Relaxed crystal structures

Rb3Li(O2)4 (I4/mmm), relaxed in r2SCAN:
{"group": "I4/mmm", "cell": {"a": 6.781, "c": 9.091}, "sites": [["Rb", "2a", 0, 0, 0], ["Rb", "4d", 0, 0.5, 0.25], ["Li", "2b", 0, 0, 0.5], ["O", "16m", 0.2045, 0.2045, 0.4264]]}

Li5(O2)6 (P2/m), relaxed in r2SCAN:
{"group": "P2/m", "cell": {"a": 6.268, "b": 8.874, "c": 6.253, "beta": 102.07}, "sites": [["Li", "2i", 0, 0.3203, 0], ["Li", "1g", 0.5, 0, 0.5], ["Li", "2l", 0.5, 0.326, 0.5], ["Li", "2j", 0.5, 0.1855, 0], ["Li", "2k", 0, 0.1681, 0.5], ["Li", "1f", 0, 0.5, 0.5], ["O", "2m", 0.299, 0, 0.8505], ["O", "4o", 0.2578, 0.321, 0.8527], ["O", "2m", 0.7825, 0, 0.3581], ["O", "4o", 0.7733, 0.3337, 0.3605], ["O", "2n", 0.3534, 0.5, 0.2994], ["O", "4o", 0.3624, 0.1661, 0.2739], ["O", "2n", 0.8547, 0.5, 0.7815], ["O", "4o", 0.8505, 0.1793, 0.76]]}

LiO2 (Cccm), relaxed in r2SCAN:
{"group": "Cccm", "cell": {"a": 3.76, "b": 5.376, "c": 6.889}, "sites": [["Li", "4a", 0, 0, 0.25], ["O", "8k", 0.25, 0.25, 0.0963]]}

LiO2 (Cccm), relaxed in HSE06:
{"group": "Cccm", "cell": {"a": 4.623, "b": 4.824, "c": 6.691}, "sites": [["Li", "4a", 0, 0, 0.25], ["O", "8k", 0.25, 0.25, 0.0976]]}

Li23(O2)24 (C2/m), relaxed in r2SCAN:
{"group": "C2/m", "cell": {"a": 7.84, "b": 17.341, "c": 9.667, "beta": 90.4}, "sites": [["Li", "4g", 0, 0.1628, 0], ["Li", "4g", 0, 0.3297, 0], ["Li", "2b", 0, 0.5, 0], ["Li", "2c", 0, 0, 0.5], ["Li", "4h", 0, 0.1678, 0.5], ["Li", "4h", 0, 0.3347, 0.5], ["Li", "2d", 0, 0.5, 0.5], ["Li", "8j", 0.2551, 0.0868, 0.2528], ["Li", "8j", 0.2512, 0.2507, 0.2512], ["Li", "8j", 0.2408, 0.4154, 0.2532], ["O", "4i", 0.0703, 0, 0.2163], ["O", "8j", 0.0645, 0.1658, 0.2054], ["O", "8j", 0.0643, 0.3317, 0.2044], ["O", "4i", 0.0633, 0.5, 0.2031], ["O", "4i", 0.0694, 0, 0.7157], ["O", "8j", 0.0647, 0.1646, 0.7067], ["O", "8j", 0.064, 0.3317, 0.7048], ["O", "4i", 0.0675, 0.5, 0.7082], ["O", "8j", 0.3154, 0.0844, 0.0443], ["O", "8j", 0.3161, 0.2512, 0.0434], ["O", "8j", 0.3052, 0.4103, 0.0477], ["O", "8j", 0.3143, 0.082, 0.5431], ["O", "8j", 0.3137, 0.2508, 0.5457], ["O", "8j", 0.3175, 0.4187, 0.5454]]}

BeO6 (I-42d), relaxed in r2SCAN:
{"group": "I-42d", "cell": {"a": 7.446, "c": 12.66}, "sites": [["Be", "4a", 0, 0, 0], ["O", "8d", 0.0201, 0.25, 0.125], ["O", "16e", 0.1239, 0.1382, 0.0684]]}

LiO2 (Fdd2), no spin, relaxed in r2SCAN:
{"group": "Fdd2", "cell": {"a": 8.18, "b": 9.712, "c": 5.166}, "sites": [["Li", "16b", 0.0086, 0.2474, 0], ["O", "16b", 0.0599, 0.954, 0.0326], ["O", "16b", 0.0601, 0.9542, 0.4671]]}

LiO2 (Pbca), relaxed in r2SCAN:
{"group": "Pbca", "cell": {"a": 4.799, "b": 4.865, "c": 4.926}, "sites": [["Li", "4a", 0, 0, 0], ["O", "8c", 0.4117, 0.407, 0.45]]}
